Relaxed structures from a DFT study of Fe on Ga's site at the threading mixed (a+c) dislocation in GaN (P63mc)

They can include metastable forms and reference structures, such as a clean host or a free molecule. Learned potentials proposed many of the starting structures, and made any amorphous part.

The defect in the dipole's cell (FeGa335N336, charge -1, net moment 4 μB), relaxed in r2SCAN:
672
Lattice="19.2073 -19.3712 2.4399 18.9034 19.3712 -3.2153 0 0 10.3674" pbc="T T T"
N 16.954 11.995 -1.867
N 21.711 9.214 -1.771
N 20.17 11.984 -1.756
N 23.337 11.994 -1.791
N 15.481 14.843 -1.814
N 18.729 14.768 -1.66
Ga 13.676 10.17 -1.553
N 21.922 14.761 -1.636
Ga 28.058 7.433 -1.496
Ga 26.456 10.155 -1.368
N 20.631 17.535 -1.433
N 17.456 17.571 -1.446
Ga 16.893 10.12 -1.275
Ga 15.337 12.951 -1.32
Ga 24.921 7.42 -1.193
Ga 23.303 10.156 -1.176
Ga 24.94 12.912 -1.184
Ga 26.637 4.712 -1.114
Ga 18.549 7.351 -1.136
Ga 21.762 7.386 -1.079
Ga 20.116 10.133 -1.146
Ga 18.573 12.9 -1.128
Ga 21.775 12.906 -1.088
Ga 17.153 15.701 -1.003
Ga 20.341 4.612 -0.904
Ga 23.521 4.644 -0.928
Ga 20.359 15.672 -0.939
Ga 28.607 2.088 -0.775
Ga 25.47 1.91 -0.681
Ga 19.082 18.453 -0.718
Ga 35.327 0.984 -0.64
Ga 32.174 1.303 -0.613
Ga 19.147 1.822 -0.614
Ga 22.31 1.864 -0.621
Ga 30.317 -0.512 -0.478
N 32.599 4.818 -0.468
Ga 21.065 -0.927 -0.286
Ga 24.228 -0.889 -0.312
Ga 27.37 -0.808 -0.327
N 7.079 4.64 -0.281
Ga 34.145 3.803 -0.153
Ga 12.851 0.537 -0.121
N 10.351 4.575 -0.112
N 8.86 7.396 -0.063
Ga 26.218 -3.63 0.03
Ga 9.882 0.839 0.032
Ga 3.566 0.918 0.048
Ga 6.732 0.911 0.039
N 31.305 -4.391 0.112
N 10.522 10.207 0.098
Ga 29.492 -3.539 0.246
N 12.117 7.325 0.22
Ga 16.795 -3.801 0.32
Ga 5.442 3.695 0.261
Ga 8.652 3.664 0.331
N 29.532 4.808 0.29
Ga 28.024 -6.374 0.361
N 13.711 4.411 0.403
N 27.984 7.475 0.442
N 13.72 10.182 0.421
Ga 7.208 6.469 0.453
Ga 11.925 3.576 0.559
Ga 10.427 6.414 0.64
N 15.328 7.284 0.593
N 26.405 10.185 0.576
N 15.374 12.967 0.648
Ga 31.272 -6.281 0.722
N 12.201 -4.773 0.724
Fe 31.217 4.046 0.68
N 16.916 10.123 0.691
Ga 15.398 -6.59 0.83
N 26.586 4.69 0.826
N 18.566 7.331 0.827
N 24.893 7.418 0.752
N 20.115 10.134 0.812
N 23.278 10.167 0.775
N 18.573 12.916 0.832
N 24.894 12.946 0.765
N 10.641 -7.438 0.882
N 17.131 4.505 0.935
Ga 29.62 6.584 0.884
N 21.761 7.374 0.875
Ga 12.08 9.208 0.865
N 21.75 12.927 0.866
N 33.484 -1.651 0.999
N 23.523 4.62 1.023
Ga 13.671 6.29 1.018
N 17.133 15.725 0.958
N 20.325 15.703 1.017
N 20.364 4.581 1.056
Ga 28.02 9.27 1.062
Ga 13.69 12.062 1.069
N 7.55 -7.39 1.237
Ga 13.845 -4.07 1.184
Ga 33.133 -3.524 1.244
N 28.64 2.006 1.167
Ga 15.274 9.177 1.189
N 19.045 18.493 1.236
Ga 12.274 -6.588 1.332
N 9.225 -4.667 1.267
N 35.369 1.029 1.318
N 32.261 1.322 1.328
N 19.172 1.779 1.345
N 22.336 1.831 1.336
N 25.497 1.869 1.276
Ga 26.512 6.531 1.319
Ga 24.881 9.247 1.345
Ga 16.931 11.983 1.349
N 30.294 -0.536 1.431
N 16.015 1.634 1.361
Ga 28.208 3.841 1.405
Ga 16.952 6.402 1.409
Ga 18.51 9.2 1.406
Ga 23.34 11.991 1.442
Ga 15.445 14.801 1.397
Ga 10.693 -9.246 1.498
N 6.159 -4.609 1.496
Ga 23.377 6.477 1.526
Ga 21.718 9.224 1.459
Ga 20.156 11.977 1.47
N 11.204 -1.987 1.566
N 24.248 -0.929 1.643
N 27.378 -0.862 1.621
Ga 15.617 3.505 1.6
Ga 20.192 6.45 1.555
Ga 18.7 14.746 1.562
Ga 21.901 14.746 1.593
N 8.059 -1.851 1.684
N 14.769 -1.363 1.711
N 17.909 -1.059 1.73
N 21.087 -0.968 1.671
Ga 35.138 -0.851 1.735
Ga 25.144 3.729 1.692
Ga 9.164 -6.508 1.78
Ga 10.83 -3.825 1.849
N 4.896 -1.833 1.759
N 12.835 0.566 1.809
Ga 18.817 3.651 1.753
Ga 22.003 3.696 1.778
N 34.123 3.873 1.789
Ga 17.428 17.537 1.777
Ga 20.6 17.513 1.793
Ga 32.095 -0.563 1.885
N 19.877 -3.752 2.026
N 23.036 -3.715 1.951
N 26.246 -3.678 1.992
N 3.595 0.942 2.003
N 6.757 0.938 1.993
N 9.897 0.88 1.984
Ga 27.175 1.031 1.994
Ga 30.417 1.659 2.047
N 23.071 -14.725 2.12
Ga 7.766 -3.711 2.134
Ga 17.676 0.827 2.113
Ga 20.814 0.908 2.088
Ga 23.98 0.948 2.056
Ga 33.858 2.018 2.108
N 19.904 -14.721 2.183
N 21.624 -6.488 2.192
N 24.818 -6.461 2.175
N 29.521 -3.568 2.198
N 5.468 3.719 2.219
N 21.629 -11.98 2.266
N 24.827 -11.969 2.251
N 23.269 -9.225 2.261
N 26.487 -9.198 2.321
N 28.058 -6.4 2.326
N 16.773 -3.882 2.257
Ga 4.629 -3.693 2.253
Ga 14.656 0.576 2.256
N 8.684 3.698 2.294
N 16.794 -14.656 2.364
N 18.473 -11.966 2.422
N 20.093 -9.246 2.357
N 18.474 -6.537 2.373
Ga 19.562 -1.886 2.446
Ga 22.725 -1.841 2.392
Ga 25.892 -1.791 2.388
Ga 29.068 -1.655 2.356
Ga 12.885 -1.409 2.411
Ga 9.707 -1.006 2.386
N 7.232 6.488 2.413
Ga 19.604 -18.45 2.518
Ga 16.397 -2.036 2.538
Ga 3.345 -0.924 2.486
Ga 6.52 -0.932 2.45
N 11.958 3.595 2.517
N 30.972 3.702 2.539
N 16.936 -9.252 2.613
N 10.463 6.43 2.607
Ga 21.473 -15.684 2.719
N 15.327 -11.926 2.735
N 31.339 -6.292 2.7
Ga 21.496 -4.624 2.694
Ga 24.675 -4.584 2.673
Ga 11.564 1.698 2.716
Ga 2.043 1.847 2.728
Ga 5.211 1.85 2.709
Ga 8.384 1.816 2.725
Ga 18.333 -15.675 2.826
Ga 23.22 -12.908 2.85
Ga 23.239 -7.371 2.846
N 15.339 -6.556 2.769
Ga 27.934 -4.493 2.802
Ga 32.588 4.668 2.792
N 29.536 6.533 2.828
N 12.116 9.199 2.838
Ga 20.056 -12.919 2.933
Ga 21.694 -10.154 2.935
Ga 24.874 -10.125 2.911
Ga 26.444 -7.325 2.903
Ga 18.391 -4.684 2.861
Ga 7.097 4.614 2.941
Ga 28.084 -10.111 3.036
N 13.783 -9.233 3.003
Ga 20.088 -7.411 2.95
N 13.726 -3.776 3.001
N 13.734 6.299 2.996
N 27.966 9.243 3.005
N 13.716 12.069 3.043
Ga 18.547 -10.164 3.111
Ga 29.679 -7.269 3.138
Ga 10.358 4.532 3.101
Ga 16.923 -12.885 3.156
N 12.197 -11.883 3.187
Ga 16.966 -7.441 3.232
N 33.113 -3.535 3.196
Ga 8.849 7.381 3.154
N 15.306 9.173 3.162
N 12.212 -6.524 3.271
Ga 15.317 -4.72 3.328
Ga 31.343 -4.413 3.342
N 26.444 6.487 3.266
N 24.85 9.232 3.292
Ga 10.488 10.198 3.31
N 16.954 11.995 3.317
Ga 15.406 -10.148 3.436
N 10.633 -9.201 3.438
N 28.071 3.73 3.352
N 16.978 6.38 3.375
Ga 12.078 7.302 3.43
N 18.524 9.195 3.368
N 21.71 9.215 3.413
N 20.169 11.984 3.428
N 23.337 11.995 3.393
N 15.481 14.842 3.369
N 15.541 3.52 3.533
Ga 29.673 4.734 3.521
N 20.179 6.426 3.512
N 23.336 6.447 3.478
N 18.729 14.768 3.524
N 21.922 14.762 3.548
Ga 13.808 -12.837 3.569
N 25.062 3.675 3.64
Ga 13.757 4.421 3.643
Ga 13.676 10.17 3.631
Ga 13.838 -7.446 3.666
N 9.102 -6.461 3.723
N 35.11 -0.814 3.687
N 18.768 3.62 3.711
N 21.945 3.653 3.732
Ga 28.045 7.443 3.682
N 17.456 17.57 3.736
N 10.734 -3.738 3.785
N 32.082 -0.57 3.821
Ga 15.295 7.293 3.804
Ga 26.452 10.16 3.815
N 20.631 17.535 3.75
Ga 12.264 -10.111 3.861
Ga 16.893 10.12 3.909
Ga 15.337 12.951 3.864
Ga 12.349 -4.728 3.97
N 20.756 0.859 4.041
N 23.908 0.892 4.012
N 27.085 0.964 3.955
N 30.29 1.353 3.977
Ga 18.548 7.351 4.048
Ga 24.916 7.422 3.989
Ga 20.115 10.133 4.038
Ga 23.301 10.157 4.008
Ga 24.939 12.914 4
Ga 10.707 -7.418 4.126
N 7.7 -3.66 4.08
N 17.625 0.788 4.062
N 33.843 2.092 4.058
Ga 17.086 4.556 4.148
Ga 26.614 4.713 4.069
Ga 21.76 7.387 4.104
Ga 18.573 12.9 4.055
Ga 21.775 12.906 4.096
N 4.579 -3.654 4.205
Ga 33.464 -1.722 4.215
N 14.619 0.549 4.19
Ga 17.154 15.701 4.181
Ga 20.358 15.672 4.245
N 22.669 -1.894 4.347
N 25.835 -1.852 4.343
N 28.975 -1.765 4.313
N 12.828 -1.328 4.347
N 9.648 -0.953 4.346
Ga 20.338 4.613 4.279
Ga 23.512 4.645 4.256
N 19.509 -1.939 4.401
N 3.298 -0.884 4.441
N 6.464 -0.885 4.406
Ga 28.589 2.085 4.397
N 19.634 -18.421 4.474
Ga 7.576 -7.388 4.477
Ga 9.254 -4.692 4.51
N 16.393 -2.113 4.489
Ga 35.333 0.98 4.546
Ga 25.466 1.908 4.499
Ga 19.082 18.452 4.466
N 21.446 -4.664 4.646
N 24.644 -4.62 4.633
Ga 32.205 1.262 4.564
Ga 15.991 1.711 4.583
Ga 19.146 1.822 4.569
Ga 22.308 1.864 4.562
N 21.492 -15.66 4.673
Ga 6.152 -4.624 4.731
Ga 30.314 -0.509 4.691
N 11.501 1.781 4.675
N 1.999 1.888 4.681
N 5.169 1.89 4.664
N 8.346 1.864 4.682
N 18.337 -15.64 4.776
N 23.231 -12.891 4.804
N 23.219 -7.387 4.801
N 18.315 -4.74 4.806
N 27.919 -4.547 4.772
Ga 11.151 -2.073 4.799
N 32.547 4.788 4.754
N 20.054 -12.901 4.883
N 21.683 -10.151 4.887
N 24.88 -10.123 4.869
N 20.046 -7.429 4.898
N 26.447 -7.343 4.867
Ga 8.026 -1.885 4.91
Ga 14.739 -1.284 4.948
Ga 21.065 -0.928 4.898
Ga 24.227 -0.891 4.872
Ga 27.367 -0.811 4.856
N 7.079 4.64 4.903
N 28.108 -10.113 5.002
Ga 4.866 -1.855 4.987
Ga 17.889 -0.998 4.952
Ga 34.15 3.796 5.022
N 16.905 -12.857 5.099
N 18.516 -10.16 5.056
N 29.713 -7.29 5.112
Ga 12.851 0.537 5.063
N 10.351 4.575 5.072
N 8.86 7.396 5.121
Ga 18.093 -17.503 5.232
N 16.901 -7.469 5.175
Ga 23.014 -3.679 5.178
Ga 26.217 -3.632 5.214
Ga 9.882 0.839 5.216
Ga 3.566 0.919 5.232
Ga 6.731 0.911 5.222
Ga 23.101 -14.752 5.349
N 15.203 -4.811 5.266
N 31.303 -4.392 5.293
Ga 19.865 -3.712 5.258
N 10.522 10.208 5.282
Ga 19.944 -14.756 5.417
N 15.355 -10.157 5.378
Ga 21.624 -6.463 5.424
Ga 24.802 -6.431 5.401
Ga 29.49 -3.542 5.426
Ga 5.441 3.695 5.445
N 12.117 7.325 5.404
N 13.754 -12.838 5.519
Ga 21.656 -11.992 5.498
Ga 24.836 -11.978 5.477
Ga 23.274 -9.216 5.491
Ga 26.473 -9.19 5.543
Ga 28.023 -6.374 5.545
Ga 16.794 -3.801 5.504
Ga 8.652 3.664 5.515
N 29.534 4.805 5.457
Ga 16.835 -14.704 5.603
Ga 20.117 -9.24 5.593
N 13.764 -7.478 5.607
Ga 18.495 -6.512 5.613
N 13.71 4.411 5.587
Ga 7.208 6.469 5.637
N 27.978 7.472 5.623
N 13.72 10.182 5.604
Ga 18.517 -11.989 5.659
Ga 11.925 3.576 5.742
N 12.197 -10.133 5.802
Ga 10.427 6.414 5.823
N 15.328 7.284 5.777
N 26.405 10.184 5.76
N 15.374 12.969 5.832
Ga 16.979 -9.27 5.853
Ga 31.271 -6.281 5.905
N 12.201 -4.772 5.908
Ga 31.181 4.079 5.86
N 24.892 7.418 5.936
N 16.916 10.123 5.875
N 24.894 12.946 5.949
Ga 15.388 -11.979 5.973
Ga 15.397 -6.59 6.014
N 26.593 4.689 6.011
N 18.565 7.331 6.011
Ga 12.08 9.209 6.049
N 20.115 10.135 5.995
N 23.278 10.167 5.958
N 18.573 12.916 6.015
N 21.75 12.927 6.049
N 10.64 -7.436 6.066
N 17.131 4.505 6.118
Ga 29.606 6.601 6.075
N 21.76 7.374 6.059
N 17.133 15.726 6.141
Ga 13.84 -9.274 6.246
N 33.488 -1.656 6.178
N 20.365 4.581 6.24
N 23.524 4.621 6.207
Ga 13.671 6.29 6.202
Ga 28.019 9.271 6.248
N 20.325 15.702 6.201
N 28.643 2.008 6.345
Ga 13.69 12.062 6.253
Ga 12.263 -11.937 6.429
N 7.549 -7.387 6.421
Ga 13.845 -4.069 6.369
Ga 33.133 -3.529 6.429
Ga 15.274 9.177 6.373
N 19.046 18.492 6.42
Ga 12.274 -6.588 6.515
N 9.224 -4.666 6.451
N 35.36 1.028 6.504
N 32.245 1.327 6.498
N 16.016 1.633 6.545
N 19.172 1.779 6.529
N 22.337 1.831 6.519
N 25.499 1.871 6.458
Ga 26.506 6.531 6.508
Ga 24.88 9.247 6.53
Ga 16.931 11.984 6.533
N 30.299 -0.54 6.613
Ga 28.204 3.84 6.606
Ga 16.952 6.402 6.593
Ga 18.509 9.2 6.59
Ga 21.718 9.225 6.643
Ga 23.34 11.991 6.626
Ga 15.444 14.804 6.581
Ga 10.69 -9.243 6.681
N 6.159 -4.608 6.679
N 11.204 -1.986 6.749
Ga 20.192 6.451 6.739
Ga 23.375 6.478 6.711
Ga 20.156 11.977 6.654
Ga 18.7 14.746 6.745
N 24.249 -0.928 6.827
N 27.381 -0.857 6.806
Ga 15.618 3.505 6.784
Ga 21.902 14.746 6.777
N 8.059 -1.85 6.867
N 4.896 -1.833 6.942
N 14.769 -1.363 6.894
N 17.909 -1.06 6.914
N 21.087 -0.968 6.855
Ga 35.141 -0.852 6.92
Ga 18.817 3.651 6.937
Ga 25.145 3.731 6.877
Ga 9.163 -6.506 6.963
Ga 10.83 -3.825 7.033
N 12.835 0.566 6.992
Ga 22.004 3.697 6.963
N 34.145 3.869 6.954
Ga 17.428 17.538 6.962
Ga 20.601 17.512 6.977
N 23.037 -3.714 7.135
Ga 32.113 -0.579 7.07
N 18.048 -17.456 7.186
N 19.877 -3.752 7.209
N 26.246 -3.676 7.176
N 3.595 0.942 7.187
N 6.757 0.939 7.177
N 9.897 0.881 7.168
Ga 23.98 0.95 7.24
Ga 27.167 1.035 7.183
Ga 30.366 1.486 7.203
N 23.069 -14.725 7.304
Ga 7.765 -3.71 7.318
Ga 17.677 0.827 7.296
Ga 20.814 0.909 7.271
Ga 33.844 2.021 7.297
N 19.899 -14.72 7.366
N 21.629 -11.98 7.45
N 24.827 -11.969 7.435
N 23.269 -9.225 7.445
N 21.624 -6.488 7.375
N 24.818 -6.46 7.359
N 16.773 -3.883 7.441
Ga 4.629 -3.693 7.437
N 29.52 -3.566 7.377
Ga 14.656 0.575 7.44
N 5.469 3.719 7.403
N 16.782 -14.652 7.545
N 20.093 -9.246 7.54
N 26.487 -9.198 7.505
N 28.058 -6.399 7.51
Ga 29.062 -1.662 7.547
N 8.684 3.698 7.478
N 18.473 -11.967 7.605
N 18.474 -6.538 7.556
Ga 19.562 -1.886 7.63
Ga 22.726 -1.841 7.576
Ga 25.892 -1.789 7.572
Ga 12.884 -1.408 7.594
Ga 9.707 -1.005 7.57
Ga 6.52 -0.932 7.634
N 7.232 6.488 7.597
Ga 19.604 -18.45 7.702
Ga 16.396 -2.036 7.721
Ga 3.345 -0.924 7.67
N 11.958 3.595 7.7
N 31.074 3.736 7.674
N 16.935 -9.254 7.796
N 10.463 6.43 7.79
Ga 21.471 -15.683 7.902
N 15.333 -11.93 7.915
N 31.339 -6.292 7.884
Ga 21.497 -4.623 7.878
Ga 24.675 -4.583 7.857
Ga 11.564 1.698 7.9
Ga 2.042 1.847 7.911
Ga 5.211 1.85 7.893
Ga 8.384 1.816 7.909
Ga 18.328 -15.673 8.007
Ga 23.22 -12.908 8.033
Ga 23.239 -7.371 8.03
N 15.338 -6.558 7.953
Ga 18.391 -4.685 8.044
Ga 27.935 -4.492 7.986
Ga 32.68 4.693 8.009
N 29.552 6.517 8.012
N 12.116 9.199 8.022
Ga 20.057 -12.919 8.117
Ga 21.695 -10.154 8.119
Ga 24.874 -10.125 8.095
Ga 20.089 -7.411 8.134
Ga 26.445 -7.325 8.086
Ga 7.097 4.614 8.124
Ga 28.084 -10.111 8.22
N 13.783 -9.238 8.187
N 13.726 -3.778 8.185
N 13.734 6.299 8.18
N 27.971 9.235 8.189
N 13.716 12.069 8.227
Ga 16.93 -12.885 8.345
Ga 18.548 -10.164 8.295
Ga 29.679 -7.269 8.322
Ga 10.358 4.532 8.284
Ga 8.849 7.381 8.337
N 15.306 9.173 8.345
N 12.19 -11.889 8.37
Ga 16.966 -7.442 8.415
N 33.113 -3.533 8.38
N 12.212 -6.526 8.455
Ga 15.317 -4.722 8.512
Ga 31.35 -4.415 8.531
N 28.11 3.739 8.54
N 26.451 6.485 8.451
N 24.852 9.231 8.476
Ga 10.488 10.198 8.494
Ga 15.409 -10.146 8.621
N 10.632 -9.204 8.622
N 16.978 6.38 8.559
Ga 12.079 7.302 8.613
N 18.524 9.195 8.552
Ga 13.821 -12.803 8.74
N 15.542 3.52 8.718
Ga 29.739 4.713 8.731
N 20.181 6.426 8.696
N 23.34 6.446 8.662
Ga 13.837 -7.448 8.85
N 25.077 3.678 8.822
Ga 13.758 4.421 8.827
N 9.103 -6.462 8.907
N 35.113 -0.813 8.872
N 18.77 3.621 8.895
N 21.951 3.654 8.916
Ga 12.262 -10.112 9.047
N 10.735 -3.739 8.969
N 32.086 -0.557 9.002
Ga 15.295 7.293 8.987
N 27.091 0.972 9.141
N 30.276 1.329 9.128
Ga 12.349 -4.73 9.153
N 17.625 0.788 9.246
N 20.757 0.86 9.225
N 23.911 0.894 9.195
N 33.837 2.093 9.242
Ga 10.707 -7.419 9.31
N 7.7 -3.66 9.264
Ga 17.088 4.556 9.332
N 4.579 -3.654 9.389
Ga 33.463 -1.709 9.408
N 14.619 0.549 9.374
N 22.671 -1.892 9.53
N 25.837 -1.849 9.526
N 28.975 -1.767 9.498
N 12.828 -1.328 9.53
N 9.648 -0.953 9.53
N 19.51 -1.939 9.585
N 3.299 -0.884 9.624
N 6.464 -0.886 9.59
N 19.632 -18.421 9.658
Ga 7.576 -7.389 9.662
Ga 9.254 -4.693 9.694
N 16.393 -2.113 9.672
N 21.446 -4.663 9.83
N 24.645 -4.619 9.817
Ga 15.991 1.71 9.767
N 5.169 1.89 9.848
N 21.494 -15.66 9.855
Ga 6.152 -4.625 9.915
N 11.502 1.781 9.859
N 1.999 1.887 9.865
N 8.346 1.864 9.866
N 18.344 -15.641 9.956
N 23.232 -12.891 9.988
N 23.22 -7.387 9.985
N 18.316 -4.739 9.989
N 27.921 -4.546 9.956
Ga 11.151 -2.074 9.982
N 20.055 -12.901 10.067
N 21.683 -10.15 10.07
N 24.881 -10.122 10.053
N 20.046 -7.429 10.082
N 26.448 -7.343 10.05
Ga 8.027 -1.885 10.094
Ga 14.739 -1.284 10.132
Ga 17.889 -0.998 10.136
N 18.517 -10.16 10.239
N 28.108 -10.113 10.186
Ga 4.866 -1.855 10.17
N 16.907 -12.858 10.286
N 29.714 -7.289 10.295
Ga 18.09 -17.504 10.416
N 16.902 -7.468 10.358
N 15.204 -4.811 10.45
Ga 19.865 -3.712 10.442
Ga 23.015 -3.678 10.362
Ga 23.102 -14.752 10.533
Ga 19.948 -14.756 10.601
N 15.358 -10.155 10.561
Ga 21.625 -6.462 10.607
Ga 24.802 -6.43 10.585
N 13.758 -12.829 10.671
Ga 21.657 -11.992 10.682
Ga 24.836 -11.978 10.66
Ga 23.274 -9.215 10.674
Ga 26.474 -9.19 10.727
Ga 16.85 -14.708 10.789
Ga 18.519 -11.988 10.845
Ga 20.117 -9.24 10.777
N 13.765 -7.478 10.79
Ga 18.496 -6.511 10.797
N 12.2 -10.136 10.985
Ga 16.982 -9.269 11.038
Ga 15.389 -11.975 11.162
Ga 13.841 -9.273 11.431
Ga 12.275 -11.941 11.617
N 18.047 -17.457 12.369
